Relaxed point defects in AlFeBe4 (F-43m)

Each is one defect in a periodic cell, named by the atoms that it adds and removes. Nearby atoms may have rearranged, and its site needn't be the most stable one. Unless it was free, the lattice is the bulk crystal's, which may come from another functional.

One interstitial H atom (Al4Be16Fe4H, net moment 0.8 μB), relaxed in r2SCAN with the lattice free:
25
Lattice="-6.0201 -0.0075 0.005 -6.0276 -6.0276 0.01 15.0639 15.0639 6.015" pbc="T T T"
H -10.272 -4.284 0.104
Be -6.77 -3.775 0.733
Be -5.273 -2.275 0.735
Be -3.743 -0.774 0.728
Be -2.243 0.722 0.73
Fe -7.513 -1.525 1.506
Fe -4.515 1.473 1.55
Be -2.255 2.246 2.248
Be 2.278 3.74 2.243
Be 0.766 5.267 2.248
Be -0.729 0.734 2.253
Al 0.027 2.981 2.972
Al 3.013 6.023 2.967
Be -2.256 3.732 3.728
Be -0.726 5.262 3.732
Be 0.764 6.752 3.739
Be 2.284 8.272 3.724
Fe 4.531 7.513 4.514
Fe 7.545 10.526 4.509
Be 5.316 9.708 5.193
Be 9.74 11.312 5.188
Be 6.801 8.289 5.26
Be 8.321 12.797 5.255
Al 6.102 12.091 6.006
Al 9.045 15.033 6.018
